Relaxed structures: In0.75Ga0.25As/In0.4375Al0.5625As on AlAs0.25Sb0.75(001)

Each layer is strained to the substrate's lattice, and an alloy is one quasirandom cell.

Bulk In0.4375Al0.5625As, strained in its (001) plane (9 Al, 16 As and 7 In atoms), relaxed in r2SCAN+rVV10:
32
Lattice="8.5419 0 0 0 8.5419 0 0 0 11.2571" pbc="T T T"
Al 4.303 4.3 0.759
In 8.504 4.307 0.754
Al 4.305 8.508 0.769
In 8.506 8.505 0.758
As 2.24 4.381 2.111
As 2.231 8.432 2.138
As 6.292 4.271 2.226
As 6.308 -0.001 2.252
In 2.187 2.15 3.544
Al 2.184 6.39 3.535
Al 6.359 6.39 3.546
Al 6.359 2.151 3.555
As 0 6.308 4.787
As 8.436 2.233 4.898
As 4.271 6.405 4.925
As 4.384 2.135 5.038
Al 4.299 4.302 6.285
Al 8.507 4.305 6.267
Al 4.302 8.509 6.287
In 8.505 8.508 6.275
As 2.141 4.271 7.534
As 2.242 0.003 7.622
As 6.393 4.383 7.647
As 6.292 8.436 7.736
In 2.196 2.158 9.12
In 6.351 2.157 9.122
In 2.195 6.386 9.116
Al 6.359 6.39 9.12
As 8.439 6.407 10.437
As 0.004 2.135 10.553
As 4.387 6.394 10.642
As 4.274 2.142 10.757

A superlattice of the two layers (14 Al, 48 As, 5 Ga and 29 In atoms), relaxed in r2SCAN:
96
Lattice="8.5419 0 0 0 8.5419 0 0 0 34.6219" pbc="T T T"
Ga 4.285 4.288 0.739
In 8.533 4.297 0.726
In 4.282 8.516 0.735
In 8.53 8.52 0.724
As 2.246 4.284 2.152
As 6.3 4.294 2.17
As 2.144 8.526 2.238
As 6.398 8.52 2.257
In 2.197 2.154 3.711
In 6.347 2.156 3.714
In 2.201 6.385 3.764
In 6.351 6.386 3.763
As 0.001 2.147 5.141
As 8.536 6.399 5.203
As 4.272 2.137 5.342
As 4.29 6.408 5.401
Ga 4.283 0.027 6.711
In 8.518 0.027 6.689
Ga 4.285 4.248 6.701
In 8.52 4.248 6.684
As 2.236 0.004 8.085
As 6.307 4.178 8.138
As 2.228 4.268 8.054
As 6.295 0.101 8.169
In 2.181 2.154 9.592
Ga 6.34 2.16 9.585
In 2.194 6.389 9.592
In 6.351 6.393 9.591
As 8.434 2.139 10.942
As 0.002 6.408 11.039
As 4.362 2.232 11.088
As 4.274 6.31 11.187
In 4.289 0.027 12.548
In 8.52 0.03 12.53
Ga 4.292 4.247 12.545
In 8.524 4.246 12.533
As 2.14 0.023 14.04
As 2.246 4.241 13.952
As 6.298 4.255 13.986
As 6.4 0.015 14.076
In 2.203 6.383 15.513
In 6.35 6.384 15.528
In 2.201 2.154 15.569
In 6.345 2.156 15.582
As 0.005 2.153 17.008
As 0.001 6.385 16.951
As 4.268 2.129 17.22
As 4.283 6.41 17.164
Al 4.283 4.29 18.492
In 8.521 4.289 18.51
Al 4.284 8.519 18.522
In 8.523 8.52 18.479
As 6.287 4.27 19.946
As 2.246 4.363 19.874
As 2.224 8.447 19.898
As 6.314 8.541 19.969
In 2.188 2.148 21.31
Al 6.359 2.151 21.281
Al 2.185 6.39 21.272
Al 6.361 6.39 21.268
As 8.54 6.305 22.516
As 8.427 2.233 22.637
As 4.276 6.406 22.653
As 4.396 2.134 22.777
Al 4.303 4.303 24.015
Al 8.505 4.305 23.997
Al 4.306 8.507 24.018
In 8.502 8.505 24.007
As 2.244 0.002 25.346
As 2.142 4.271 25.259
As 6.395 4.384 25.377
As 6.291 8.434 25.467
In 2.2 2.157 26.846
In 6.354 2.157 26.848
In 2.198 6.386 26.841
Al 6.361 6.39 26.845
As 8.44 6.414 28.158
As 0.006 2.126 28.279
As 4.392 6.388 28.362
As 4.277 2.146 28.483
Al 4.309 4.302 29.747
In 8.502 4.309 29.718
Al 4.307 8.504 29.736
In 8.502 8.501 29.752
As 2.229 4.391 31.074
As 2.249 8.42 31.107
As 6.311 4.273 31.207
As 6.286 8.539 31.238
In 2.187 2.151 32.481
Al 6.359 2.153 32.532
Al 2.187 6.386 32.513
Al 6.362 6.388 32.535
As 8.455 2.134 33.837
As 0.007 6.407 33.755
As 4.27 6.307 33.895
As 4.361 2.231 33.978
